Relaxed structures: P21/c La2Si2O7(001) on R-3m RbErO2(10-11)

2 cells of La2Si2O7(001) on 4 of RbErO2(10-11), with [010] along [2-31-1]; the film is strained by −0.6% and −5.0% in the plane and +2.7% along its normal. The learned potential PET-MAD placed the film on the substrate, for up to three pairs of terminations. DFT then relaxed up to 6 Å on each side of the interface, with the rest of the substrate held and the rest of the film rigid, and the same atoms of each slab alone.

The interface (28 Er, 24 La, 140 O, 28 Rb and 24 Si atoms), relaxed in r2SCAN+rVV10:
244
Lattice="-5.1371 -6.5417 0 8.5619 -6.5417 0 0 0 57.6" pbc="T T F"
Rb 3.422 -8.568 6.95
Rb 1.709 -2.026 6.95
O -1.772 -7.322 8.633
O 1.773 -7.29 8.605
O 5.078 -7.322 8.633
O 0.06 -0.748 8.605
Er -0.004 -6.318 9.504
Er 6.846 -6.318 9.504
Er -3.421 -6.214 9.582
Er 3.428 -6.215 9.582
O 3.398 -11.446 10.285
O -1.686 -4.922 10.298
O 1.686 -4.905 10.285
O 5.164 -4.922 10.298
Rb 1.704 -9.286 10.627
Rb -0.009 -2.744 10.627
Rb 5.142 -9.274 10.68
Rb 3.43 -2.732 10.68
O -3.426 -7.016 11.614
O 0.004 -7.041 11.582
O 3.423 -7.016 11.614
O 6.853 -7.041 11.582
Er 3.416 -12.244 12.422
Er -1.704 -5.704 12.427
Er 1.703 -5.702 12.422
Er 5.146 -5.704 12.427
O 1.712 -10.988 13.246
O -3.425 -4.448 13.238
O 0 -4.446 13.246
O 3.424 -4.448 13.238
Rb 0 -8.783 13.917
Rb 3.425 -8.783 13.917
Rb -1.712 -2.241 13.917
Rb 1.712 -2.241 13.917
O -1.712 -6.554 14.576
O 1.712 -6.554 14.576
O 5.137 -6.554 14.576
O 0 -0.013 14.576
Er -3.425 -5.288 15.383
Er 0 -5.288 15.383
Er 3.425 -5.288 15.383
Er 6.85 -5.288 15.383
O 3.425 -10.563 16.189
O -1.712 -4.021 16.189
O 1.712 -4.021 16.189
O 5.137 -4.021 16.189
Rb -1.712 -8.335 16.849
Rb 1.712 -8.335 16.849
Rb 5.137 -8.335 16.849
Rb 0 -1.793 16.849
O -3.425 -6.106 17.508
O 0 -6.106 17.508
O 3.425 -6.106 17.508
O 6.85 -6.106 17.508
Er 3.425 -11.381 18.315
Er -1.712 -4.84 18.315
Er 1.712 -4.84 18.315
Er 5.137 -4.84 18.315
O 1.712 -10.115 19.121
O 5.137 -10.115 19.121
O 0 -3.573 19.121
O 3.425 -3.573 19.121
Rb 0 -7.886 19.781
Rb 3.425 -7.886 19.781
Rb 6.85 -7.886 19.781
Rb 1.712 -1.345 19.781
O 3.425 -12.2 20.44
O -1.712 -5.658 20.44
O 1.712 -5.658 20.44
O 5.137 -5.658 20.44
Er 1.712 -10.933 21.247
Er -3.425 -4.391 21.247
Er 0 -4.391 21.247
Er 3.425 -4.391 21.247
O 0 -9.666 22.053
O 3.425 -9.666 22.053
O -1.712 -3.125 22.053
O 1.712 -3.125 22.053
Rb -1.712 -7.438 22.712
Rb 1.712 -7.438 22.712
Rb 5.137 -7.438 22.712
Rb 0 -0.896 22.712
O -3.416 -5.205 23.361
O 0.01 -5.182 23.377
O 3.415 -5.191 23.353
O 6.841 -5.228 23.362
Er 5.155 -3.978 24.144
Er 1.719 -3.946 24.138
Er 3.424 -10.53 24.153
Er -1.737 -3.962 24.185
O 1.705 -9.287 24.948
O 3.428 -2.636 24.981
O 5.142 -9.235 25.057
O 0.001 -2.671 25.062
Rb 3.435 -6.931 25.688
Rb 0.028 -6.947 25.79
Rb -3.405 -6.945 26.145
O 1.782 -4.772 26.244
O 3.438 -11.323 26.263
Rb 6.818 -7.038 26.305
O -1.748 -4.763 26.269
O 5.092 -4.746 26.321
Er 1.709 -10.114 27.003
Er 0.078 -3.585 26.988
Er 3.461 -3.331 26.978
Er 5.028 -10.063 27.079
O 3.339 -8.685 27.69
O 0.21 -8.756 27.82
O 1.698 -2.584 27.965
O -1.655 -2.941 28.355
O 4.418 -11.308 29.296
O 1.923 -10.412 29.416
La 1.931 -7.95 29.413
O -1.971 -6.781 30.023
La -1.96 -4.463 30.011
Rb 0.569 -1.022 30.009
Si 3.308 -10.569 30.232
Rb 4.463 -4.157 30.219
O 3.904 -9.095 30.652
O 0.191 -8.341 30.767
O 0.166 -5.673 30.837
Si -0.74 -7.075 31.012
O 3.045 -11.343 31.671
O 2.706 -6.753 32.169
O 5.581 -5.544 32.237
O -1.856 -3.581 32.182
La 5.186 -7.965 32.31
O 7.496 -7.196 32.47
La 1.281 -4.453 32.465
O 1.437 -2.051 32.485
O -1.306 -7.206 32.559
Si 7.162 -5.612 32.663
O 3.531 -3.396 32.845
Si -2.2 -8.437 33.154
Si 2.566 -6.98 33.759
Si -1.786 -3.758 33.79
O 2.042 -11.792 34.258
O 1.658 -8.209 34.292
O -2.674 -5 34.318
O -0.228 -3.897 34.28
O 6.217 -8.898 34.39
O 4.084 -7.2 34.35
O 2.047 -5.567 34.391
La 4.656 -4.72 34.442
La 0.121 -1.319 34.503
O -2.491 -8.198 34.715
O 0.046 -9.561 35.821
Si 1.275 -8.542 35.851
O -4.302 -6.269 35.944
Si -3.031 -5.305 35.882
La 4.982 -8.215 36.48
La 0.701 -4.944 36.48
O 4.974 -10.562 36.691
O 2.508 -9.181 36.694
O 0.693 -7.291 36.691
O -1.773 -5.91 36.694
O 7.321 -7.602 36.805
O 5.345 -5.607 36.834
O 3.04 -4.332 36.805
O 1.064 -2.336 36.834
La 2.497 -11.578 37.038
La -1.784 -8.307 37.038
O 3.316 -6.804 37.649
O -0.965 -3.534 37.649
Si 3.97 -5.355 37.651
Si -0.311 -2.084 37.651
O 4.987 -8.882 38.881
O 0.706 -5.612 38.881
La 1.85 -7.898 38.956
La -2.432 -4.627 38.956
O 3.791 -12.097 39.109
O -0.49 -8.826 39.109
O 4.167 -4.893 39.196
O -0.114 -1.622 39.196
O 1.519 -10.455 39.342
O -2.762 -7.185 39.342
Si -0.039 -10.254 39.789
Si -4.32 -6.983 39.789
Si 4.818 -8.676 40.466
Si 0.537 -5.405 40.466
O 3.26 -8.475 40.911
O -1.021 -5.205 40.911
O 5.273 -10.1 41.148
O 5.748 -7.49 41.052
O 0.992 -6.829 41.148
O 1.467 -4.219 41.052
La 2.93 -11.034 41.3
La -1.351 -7.763 41.3
O -0.209 -10.049 41.374
O -4.49 -6.778 41.374
Si 5.944 -7.032 42.598
O 6.597 -5.582 42.608
Si 1.663 -3.761 42.598
O 2.316 -2.311 42.608
La 2.278 -7.353 43.217
La -2.003 -4.082 43.217
O 6.876 -8.056 43.445
O 4.569 -6.785 43.414
O 2.595 -4.785 43.445
O 0.288 -3.514 43.414
O 4.091 -11.638 43.565
O 2.276 -9.748 43.558
O -0.19 -8.368 43.565
O -2.005 -6.477 43.558
La 4.931 -4.173 43.775
La 0.65 -0.902 43.775
Si 3.499 -10.389 44.407
O 4.78 -9.441 44.435
Si -0.782 -7.118 44.407
O 0.499 -6.171 44.435
O 2.895 -7.444 45.693
O -1.386 -4.174 45.693
La 5.391 -7.75 45.774
La 1.11 -4.479 45.774
O 5.77 -5.174 45.897
O 1.489 -1.903 45.897
O 3.086 -10.681 45.952
O -1.195 -7.41 45.952
O 7.849 -6.751 45.975
O 3.568 -3.48 45.975
Si 2.145 -11.864 46.496
Si -2.136 -8.593 46.496
Si 2.747 -7.126 47.279
Si -1.534 -3.855 47.279
O 6.498 -8.877 47.522
O 2.217 -5.606 47.522
O 4.298 -6.984 47.816
O 0.017 -3.713 47.816
La 4.426 -4.643 47.891
La 0.145 -1.372 47.891
O 1.992 -11.893 48.108
O -2.289 -8.623 48.108
O 1.865 -8.261 48.057
O -2.416 -4.99 48.057
O 0.208 -9.773 49.529
O -4.073 -6.502 49.529
Si 1.299 -8.5 49.581
Si -2.982 -5.229 49.581
O 4.721 -10.533 50.108
O 0.44 -7.263 50.108
La 2.676 -11.156 50.23
La -1.605 -7.886 50.23
O 2.454 -9.03 50.555
O -1.828 -5.759 50.555

The slab of R-3m RbErO2(10-11) alone (28 Er, 56 O and 28 Rb atoms), relaxed in r2SCAN+rVV10:
112
Lattice="-5.1371 -6.5417 0 8.5619 -6.5417 0 0 0 35.84" pbc="T T F"
Rb 3.422 -8.568 6.557
Rb 1.709 -2.026 6.557
O -1.772 -7.322 8.24
O 1.773 -7.29 8.212
O 5.078 -7.322 8.24
O 0.06 -0.748 8.212
Er -0.004 -6.318 9.111
Er 6.846 -6.318 9.111
Er -3.421 -6.214 9.189
Er 3.428 -6.215 9.189
O 3.398 -11.446 9.892
O -1.686 -4.922 9.905
O 1.686 -4.905 9.892
O 5.164 -4.922 9.905
Rb 1.704 -9.286 10.234
Rb -0.009 -2.744 10.234
Rb 5.142 -9.274 10.287
Rb 3.43 -2.732 10.287
O -3.426 -7.016 11.22
O 0.004 -7.041 11.189
O 3.423 -7.016 11.22
O 6.853 -7.041 11.189
Er 3.416 -12.244 12.029
Er -1.704 -5.704 12.034
Er 1.703 -5.702 12.029
Er 5.146 -5.704 12.034
O -3.425 -4.448 12.845
O 3.424 -4.448 12.845
O 1.712 -10.988 12.853
O 0 -4.446 12.853
Rb 0 -8.783 13.524
Rb 3.425 -8.783 13.524
Rb -1.712 -2.241 13.524
Rb 1.712 -2.241 13.524
O -1.712 -6.554 14.183
O 1.712 -6.554 14.183
O 5.137 -6.554 14.183
O 0 -0.013 14.183
Er -3.425 -5.288 14.99
Er 0 -5.288 14.99
Er 3.425 -5.288 14.99
Er 6.85 -5.288 14.99
O 3.425 -10.563 15.796
O -1.712 -4.021 15.796
O 1.712 -4.021 15.796
O 5.137 -4.021 15.796
Rb -1.712 -8.335 16.456
Rb 1.712 -8.335 16.456
Rb 5.137 -8.335 16.456
Rb 0 -1.793 16.456
O -3.425 -6.106 17.115
O 0 -6.106 17.115
O 3.425 -6.106 17.115
O 6.85 -6.106 17.115
Er 3.425 -11.381 17.922
Er -1.712 -4.84 17.922
Er 1.712 -4.84 17.922
Er 5.137 -4.84 17.922
O 1.712 -10.115 18.728
O 5.137 -10.115 18.728
O 0 -3.573 18.728
O 3.425 -3.573 18.728
Rb 0 -7.886 19.388
Rb 3.425 -7.886 19.388
Rb 6.85 -7.886 19.388
Rb 1.712 -1.345 19.388
O 3.425 -12.2 20.047
O -1.712 -5.658 20.047
O 1.712 -5.658 20.047
O 5.137 -5.658 20.047
Er 1.712 -10.933 20.854
Er -3.425 -4.391 20.854
Er 0 -4.391 20.854
Er 3.425 -4.391 20.854
O 0 -9.666 21.66
O 3.425 -9.666 21.66
O -1.712 -3.125 21.66
O 1.712 -3.125 21.66
Rb -1.712 -7.438 22.32
Rb 1.712 -7.438 22.32
Rb 5.137 -7.438 22.32
Rb 0 -0.896 22.32
O 1.712 -11.753 22.966
O -3.425 -5.211 22.974
O 0 -5.211 22.967
O 3.425 -5.211 22.974
Er 3.416 -10.514 23.759
Er -1.704 -3.976 23.762
Er 1.703 -3.972 23.759
Er 5.145 -3.976 23.762
O 1.706 -9.203 24.592
O 5.141 -9.229 24.562
O -0.005 -2.661 24.593
O 3.429 -2.687 24.563
Rb -3.437 -6.939 25.448
Rb 3.411 -6.94 25.444
Rb 0.016 -6.924 25.481
Rb 6.866 -6.923 25.477
O 3.395 -11.289 25.869
O -1.685 -4.773 25.892
O 5.165 -4.775 25.892
O 1.682 -4.748 25.869
Er 5.133 -10.014 26.551
Er 1.717 -9.9 26.625
Er 3.42 -3.474 26.55
Er 0.004 -3.357 26.626
O -0.064 -8.935 27.487
O 3.488 -8.898 27.454
O -1.777 -2.388 27.484
O 1.777 -2.359 27.457
Rb -1.697 -7.426 28.901
Rb 5.148 -7.408 28.885

The strained slab of P21/c La2Si2O7(001) alone (24 La, 84 O and 24 Si atoms), relaxed in r2SCAN+rVV10:
132
Lattice="-5.1371 -6.5417 0 8.5619 -6.5417 0 0 0 34.56" pbc="T T F"
O 2.276 -9.939 6.832
O -2.001 -6.671 6.853
La 2.064 -7.808 7.205
La -2.217 -4.538 7.206
O 4.283 -11.688 7.294
O 0.005 -8.417 7.325
Si 3.436 -10.439 7.817
Si -0.838 -7.163 7.839
O 4.507 -9.147 7.861
O 0.233 -5.872 7.869
O 2.885 -10.666 9.348
O 2.732 -7.022 9.313
O -1.557 -3.744 9.314
O -1.389 -7.38 9.371
La 5.458 -7.735 9.537
La 1.184 -4.453 9.54
O 5.599 -5.391 9.618
O 1.325 -2.112 9.624
O 7.673 -6.777 9.898
O 3.398 -3.494 9.914
Si 2.013 -11.795 10.148
Si -2.264 -8.513 10.163
Si 2.588 -7.059 10.931
Si -1.694 -3.786 10.933
O 6.314 -8.887 11.445
O 2.035 -5.617 11.44
O 1.638 -8.243 11.47
O 4.109 -7.2 11.515
O -2.642 -4.972 11.471
O -0.172 -3.926 11.512
O 1.891 -11.472 11.732
O -2.398 -8.189 11.744
La 4.506 -4.627 11.669
La 0.218 -1.349 11.67
Si 1.26 -8.543 13.035
Si -3.021 -5.273 13.036
O -0.001 -9.517 13.065
O -4.283 -6.245 13.068
La 4.983 -8.193 13.644
La 0.702 -4.922 13.644
O 4.974 -10.54 13.855
O 2.508 -9.159 13.859
O 0.694 -7.269 13.855
O -1.773 -5.888 13.859
O 7.322 -7.58 13.969
O 5.345 -5.585 13.998
O 3.041 -4.309 13.969
O 1.064 -2.314 13.998
La 2.498 -11.556 14.202
La -1.783 -8.285 14.202
O 3.317 -6.782 14.813
Si 3.97 -5.333 14.815
O -0.964 -3.512 14.813
Si -0.311 -2.062 14.815
O 4.987 -8.86 16.045
O 0.706 -5.59 16.045
La 1.85 -7.876 16.12
La -2.431 -4.605 16.12
O 3.791 -12.075 16.273
O -0.49 -8.804 16.273
O 4.167 -4.871 16.36
O -0.114 -1.6 16.36
O 1.519 -10.433 16.506
O -2.762 -7.163 16.506
Si -0.039 -10.232 16.953
Si -4.32 -6.961 16.953
Si 4.818 -8.654 17.63
Si 0.537 -5.383 17.63
O 3.26 -8.453 18.075
O -1.021 -5.183 18.075
O 5.748 -7.468 18.216
O 1.467 -4.197 18.216
O 5.273 -10.078 18.312
O 0.992 -6.807 18.312
La 2.93 -11.012 18.464
O -0.209 -10.027 18.538
La -1.351 -7.741 18.464
O -4.49 -6.756 18.538
Si 5.944 -7.01 19.762
O 6.597 -5.56 19.772
Si 1.664 -3.739 19.762
O 2.317 -2.289 19.772
La 2.278 -7.331 20.381
La -2.003 -4.06 20.381
O 6.876 -8.034 20.609
O 4.569 -6.763 20.578
O 2.595 -4.763 20.609
O 0.288 -3.492 20.578
O 4.091 -11.616 20.729
O 2.276 -9.726 20.722
O -0.19 -8.346 20.729
O -2.005 -6.455 20.722
La 4.931 -4.151 20.939
La 0.65 -0.88 20.939
Si 3.499 -10.367 21.571
O 4.78 -9.419 21.599
Si -0.782 -7.096 21.571
O 0.499 -6.149 21.599
La 5.391 -7.728 22.938
O 2.895 -7.422 22.857
La 1.11 -4.457 22.938
O -1.386 -4.152 22.857
O 3.086 -10.659 23.117
O -1.195 -7.388 23.117
O 7.849 -6.729 23.139
O 5.77 -5.152 23.061
O 3.568 -3.458 23.139
O 1.489 -1.881 23.061
Si 2.146 -11.842 23.66
Si -2.135 -8.571 23.66
Si 2.747 -7.104 24.443
Si -1.534 -3.833 24.443
O 6.498 -8.854 24.686
O 2.217 -5.584 24.686
O 4.298 -6.962 24.98
O 0.017 -3.691 24.98
La 4.426 -4.621 25.056
La 0.145 -1.35 25.056
O 1.866 -8.239 25.221
O -2.415 -4.968 25.221
O 1.992 -11.871 25.272
O -2.289 -8.601 25.272
O 0.208 -9.751 26.693
Si 1.3 -8.478 26.745
O -4.073 -6.48 26.693
Si -2.981 -5.207 26.745
O 4.722 -10.511 27.273
O 0.441 -7.241 27.273
La 2.676 -11.134 27.395
La -1.605 -7.864 27.395
O 2.454 -9.008 27.72
O -1.827 -5.737 27.72

The interface (28 Er, 24 La, 140 O, 28 Rb and 24 Si atoms), relaxed in r2SCAN+rVV10:
244
Lattice="-5.1371 -6.5417 0 8.5619 -6.5417 0 0 0 56" pbc="T T F"
Rb 3.422 -8.568 6.569
Rb 1.709 -2.026 6.569
O 1.773 -7.29 8.224
O 0.06 -0.748 8.224
O -1.772 -7.322 8.251
O 5.078 -7.322 8.251
Er -0.004 -6.318 9.122
Er 6.846 -6.318 9.122
Er -3.421 -6.214 9.2
Er 3.428 -6.215 9.2
O 3.398 -11.446 9.903
O -1.686 -4.922 9.916
O 1.686 -4.905 9.903
O 5.164 -4.922 9.916
Rb 1.704 -9.286 10.245
Rb -0.009 -2.744 10.245
Rb 5.142 -9.274 10.298
Rb 3.43 -2.732 10.298
O -3.426 -7.016 11.232
O 0.004 -7.041 11.2
O 3.423 -7.016 11.232
O 6.853 -7.041 11.2
Er 3.416 -12.244 12.04
Er -1.704 -5.704 12.046
Er 1.703 -5.702 12.04
Er 5.146 -5.704 12.046
O 1.712 -10.988 12.864
O -3.425 -4.448 12.856
O 0 -4.446 12.864
O 3.424 -4.448 12.856
Rb 0 -8.783 13.535
Rb 3.425 -8.783 13.535
Rb -1.712 -2.241 13.535
Rb 1.712 -2.241 13.535
O -1.712 -6.554 14.195
O 1.712 -6.554 14.195
O 5.137 -6.554 14.195
O 0 -0.013 14.195
Er -3.425 -5.288 15.001
Er 0 -5.288 15.001
Er 3.425 -5.288 15.001
Er 6.85 -5.288 15.001
O 3.425 -10.563 15.808
O -1.712 -4.021 15.808
O 1.712 -4.021 15.808
O 5.137 -4.021 15.808
Rb -1.712 -8.335 16.467
Rb 1.712 -8.335 16.467
Rb 5.137 -8.335 16.467
Rb 0 -1.793 16.467
O -3.425 -6.106 17.126
O 0 -6.106 17.126
O 3.425 -6.106 17.126
O 6.85 -6.106 17.126
Er 3.425 -11.381 17.933
Er -1.712 -4.84 17.933
Er 1.712 -4.84 17.933
Er 5.137 -4.84 17.933
O 1.712 -10.115 18.739
O 5.137 -10.115 18.739
O 0 -3.573 18.739
O 3.425 -3.573 18.739
Rb 0 -7.886 19.399
Rb 3.425 -7.886 19.399
Rb 6.85 -7.886 19.399
Rb 1.712 -1.345 19.399
O 3.425 -12.2 20.058
O -1.712 -5.658 20.058
O 1.712 -5.658 20.058
O 5.137 -5.658 20.058
Er 1.712 -10.933 20.865
Er -3.425 -4.391 20.865
Er 0 -4.391 20.865
Er 3.425 -4.391 20.865
O 0 -9.666 21.671
O 3.425 -9.666 21.671
O -1.712 -3.125 21.671
O 1.712 -3.125 21.671
Rb -1.712 -7.438 22.331
Rb 1.712 -7.438 22.331
Rb 5.137 -7.438 22.331
Rb 0 -0.896 22.331
O 1.701 -11.763 22.962
O -3.415 -5.194 22.96
O 0.007 -5.205 22.971
O 3.418 -5.212 22.985
Er 3.384 -10.511 23.734
Er -1.667 -3.972 23.75
Er 1.732 -3.974 23.812
Er 5.114 -3.986 23.785
O 5.126 -9.266 24.592
O 1.745 -9.224 24.642
O -0.032 -2.691 24.642
O 3.439 -2.716 24.56
Rb -3.43 -7.011 25.183
Rb 0.089 -6.928 25.292
Rb 6.713 -7.007 25.478
O 3.361 -11.392 25.8
O -1.674 -4.858 25.901
O 5.183 -4.713 25.926
O 1.68 -4.691 25.971
Rb 3.39 -6.889 26.326
Er 5.141 -10.26 26.434
Er 1.65 -9.99 26.636
Er 3.434 -3.391 26.685
Er 0.086 -3.347 26.739
O 1.792 -2.098 27.209
O 0.069 -8.741 27.323
O -1.933 -2.533 27.52
O 3.613 -9.589 28.022
Rb 2.926 -12.402 28.485
Rb -1.403 -6.991 28.471
O 4.972 -6.629 28.635
O 3.395 -4.525 28.866
La 5.365 -8.757 29.383
O 0.306 -3.32 29.35
Si 4.696 -5.311 29.459
O 0.845 -10.89 29.611
O -3.716 -7.5 30.068
O 7.299 -7.712 30.152
Si 0.113 -1.919 30.182
La 2.037 -4.145 30.632
La 1.571 -9.466 31.114
O 4.206 -5.684 31.08
O -1.177 -8.927 31.152
O 3.377 -11.611 31.282
O 1.822 -6.733 31.357
O 3.852 -8.369 31.52
La -2.834 -6.038 31.5
O -2.364 -3.606 31.479
O 0.273 -2.543 31.767
Si 3.369 -6.86 31.894
O -0.305 -5.085 31.871
Si -0.895 -3.608 32.225
Si -1.235 -8.741 32.741
Si 3.024 -11.827 32.832
O 2.418 -10.408 33.347
O 0.284 -8.831 33.334
O -1.807 -7.296 33.26
O 7.24 -6.524 33.342
O 2.941 -3.387 33.333
O 3.273 -6.708 33.51
O -4.041 -5.465 33.528
La 4.85 -9.455 33.551
La 0.675 -6.393 33.586
O -1.248 -3.403 33.772
O 5.588 -7.864 34.921
Si 6.858 -6.891 34.892
O 1.299 -4.635 34.885
Si 2.551 -3.649 34.911
La 1.141 -9.838 35.522
La -3.14 -6.567 35.522
O 6.27 -5.643 35.733
O 3.803 -4.262 35.737
O 1.989 -2.372 35.733
O -0.478 -0.991 35.737
O 3.48 -9.225 35.847
O -0.801 -5.954 35.847
O 1.503 -7.229 35.877
O -2.778 -3.959 35.877
La 3.793 -6.659 36.08
La -0.488 -3.388 36.08
O 3.756 -11.698 36.691
Si 4.41 -10.248 36.693
O -0.525 -8.427 36.691
Si 0.129 -6.978 36.693
O 1.146 -10.505 37.923
O -3.135 -7.234 37.923
La 7.426 -6.25 37.998
La 3.145 -2.979 37.998
O 4.606 -9.786 38.238
O 5.086 -7.178 38.151
O 0.325 -6.515 38.238
O 0.805 -3.907 38.151
O 2.814 -5.536 38.384
O -1.467 -2.265 38.384
Si 5.538 -8.605 38.831
Si 1.257 -5.335 38.831
Si 0.976 -10.298 39.508
Si -3.305 -7.027 39.508
O 4.556 -3.556 39.953
O 0.275 -0.285 39.953
O 1.906 -9.112 40.094
O -2.374 -5.841 40.094
O 6.568 -5.181 40.19
O 2.287 -1.91 40.19
La 4.225 -6.115 40.342
La -0.056 -2.844 40.342
O 5.368 -8.401 40.416
O 1.087 -5.13 40.416
Si 2.103 -8.654 41.64
O 2.756 -7.204 41.65
Si -2.178 -5.383 41.64
O -1.525 -3.934 41.65
La 2.717 -12.246 42.259
La -1.564 -8.976 42.259
O 3.034 -9.678 42.487
O 0.727 -8.407 42.456
O -1.247 -6.407 42.487
O -3.554 -5.136 42.456
O 5.387 -6.719 42.607
O 3.572 -4.829 42.6
O 1.106 -3.448 42.607
O -0.709 -1.558 42.6
La 5.37 -9.066 42.817
La 1.089 -5.795 42.817
Si 4.795 -5.47 43.449
Si 0.514 -2.199 43.449
O 0.938 -11.064 43.477
O -3.343 -7.793 43.477
O 3.426 -12.01 44.73
O -0.855 -8.74 44.73
La 1.637 -9.369 44.775
O 1.981 -6.888 44.82
La -2.644 -6.098 44.775
O -2.3 -3.617 44.82
O 4.102 -8.445 44.963
O 4.384 -5.801 44.99
O -0.179 -5.174 44.963
O 0.103 -2.53 44.99
Si 3.472 -7.041 45.508
Si -0.809 -3.77 45.508
Si 3.176 -11.973 46.321
Si -1.105 -8.702 46.321
O 2.622 -10.49 46.785
O -1.659 -7.219 46.785
O 7.308 -6.596 46.834
O 3.027 -3.325 46.834
La 5.151 -9.41 46.981
O 0.401 -8.744 46.998
La 0.87 -6.139 46.981
O -3.88 -5.473 46.998
O 3.159 -7.205 47.062
O -1.122 -3.935 47.062
Si 7.231 -7.089 48.445
Si 2.95 -3.818 48.445
O 5.991 -8.098 48.525
O 1.71 -4.827 48.525
O 4.38 -4.52 48.745
O 0.099 -1.249 48.745
La 1.198 -10.28 48.752
La -3.083 -7.009 48.752
O 7.167 -5.697 49.286
O 2.886 -2.427 49.286

The strained slab of P21/c La2Si2O7(001) alone (24 La, 84 O and 24 Si atoms), relaxed in r2SCAN+rVV10:
132
Lattice="-5.1371 -6.5417 0 8.5619 -6.5417 0 0 0 33.6" pbc="T T F"
O 4.757 -6.856 6.573
O 3.342 -4.639 6.679
O 0.272 -3.166 7.028
La 5.54 -8.732 7.217
Si 4.614 -5.416 7.276
O 0.779 -11.025 7.438
O 7.308 -7.57 7.534
O -3.631 -7.42 7.663
Si 0.15 -1.743 7.781
La 2.004 -4.059 8.261
La 1.429 -9.597 8.938
O -1.124 -9.018 8.907
O 4.136 -5.741 8.911
O 3.471 -11.659 9.018
O 3.91 -8.447 9.085
O 1.754 -6.934 9.106
La -2.78 -6.002 9.1
O -2.285 -3.499 9.158
O 0.188 -2.258 9.418
Si 3.317 -6.995 9.581
O -0.144 -4.888 9.635
Si -0.824 -3.442 9.944
Si -1.254 -8.749 10.475
Si 3.103 -11.852 10.565
O -1.78 -7.26 10.896
O 2.448 -10.442 11.072
O 0.239 -8.867 11.129
O 7.288 -6.531 11.072
O 2.883 -3.361 11.064
O 3.265 -6.97 11.212
La 4.845 -9.429 11.276
La 0.688 -6.404 11.286
O -3.965 -5.446 11.257
O -1.223 -3.255 11.481
O 5.593 -7.854 12.649
Si 6.872 -6.892 12.614
O 1.314 -4.663 12.629
Si 2.547 -3.655 12.643
La 1.148 -9.839 13.245
La -3.133 -6.568 13.245
O 6.278 -5.644 13.456
O 3.811 -4.263 13.46
O 1.997 -2.373 13.456
O -0.47 -0.992 13.46
O 3.487 -9.226 13.57
O 1.511 -7.23 13.6
O -0.794 -5.955 13.57
O -2.77 -3.96 13.6
La 3.801 -6.66 13.803
La -0.48 -3.389 13.803
O 3.763 -11.699 14.414
Si 4.417 -10.25 14.417
O -0.518 -8.428 14.414
Si 0.136 -6.979 14.417
O 1.153 -10.506 15.646
O -3.128 -7.235 15.646
La 7.434 -6.251 15.722
La 3.153 -2.98 15.722
O 5.094 -7.179 15.875
O 0.813 -3.908 15.875
O 4.614 -9.787 15.961
O 0.333 -6.517 15.961
O 2.822 -5.537 16.107
O -1.459 -2.267 16.107
Si 5.545 -8.607 16.554
Si 1.264 -5.336 16.554
Si 0.984 -10.299 17.231
Si -3.297 -7.028 17.231
O 4.563 -3.557 17.676
O 0.282 -0.286 17.676
O 1.914 -9.114 17.817
O -2.367 -5.843 17.817
O 6.576 -5.182 17.914
O 2.295 -1.911 17.914
O 5.375 -8.402 18.139
La 4.233 -6.116 18.065
O 1.094 -5.131 18.139
La -0.048 -2.845 18.065
Si 2.11 -8.655 19.363
O 2.763 -7.205 19.373
Si -2.171 -5.384 19.363
O -1.518 -3.935 19.373
La 2.725 -12.248 19.982
La -1.556 -8.977 19.982
O 3.042 -9.679 20.21
O 0.735 -8.408 20.18
O -1.239 -6.408 20.21
O -3.546 -5.137 20.18
O 5.394 -6.72 20.33
O 3.579 -4.83 20.323
O 1.113 -3.449 20.33
O -0.702 -1.559 20.323
La 5.378 -9.067 20.541
La 1.097 -5.796 20.541
O 0.946 -11.065 21.2
O -3.335 -7.794 21.2
Si 4.802 -5.471 21.172
Si 0.521 -2.2 21.172
O 3.433 -12.011 22.453
La 1.644 -9.37 22.498
O -0.848 -8.741 22.453
O 1.989 -6.889 22.543
La -2.637 -6.099 22.498
O -2.292 -3.618 22.543
O 4.11 -8.446 22.686
O 4.391 -5.802 22.714
O -0.171 -5.175 22.686
O 0.11 -2.531 22.714
Si 3.48 -7.042 23.231
Si -0.801 -3.771 23.231
Si 3.183 -11.974 24.044
Si -1.098 -8.703 24.044
O 2.63 -10.491 24.508
O -1.651 -7.22 24.508
O 7.316 -6.597 24.557
O 3.035 -3.326 24.557
La 5.158 -9.411 24.704
O 0.409 -8.745 24.721
La 0.877 -6.14 24.704
O -3.872 -5.474 24.721
O 3.166 -7.207 24.785
O -1.115 -3.936 24.785
O 5.998 -8.099 26.248
Si 7.239 -7.09 26.168
O 1.718 -4.828 26.248
Si 2.958 -3.819 26.168
La 1.206 -10.281 26.475
La -3.075 -7.01 26.475
O 4.387 -4.521 26.468
O 0.106 -1.25 26.468
O 7.175 -5.699 27.009
O 2.894 -2.428 27.009
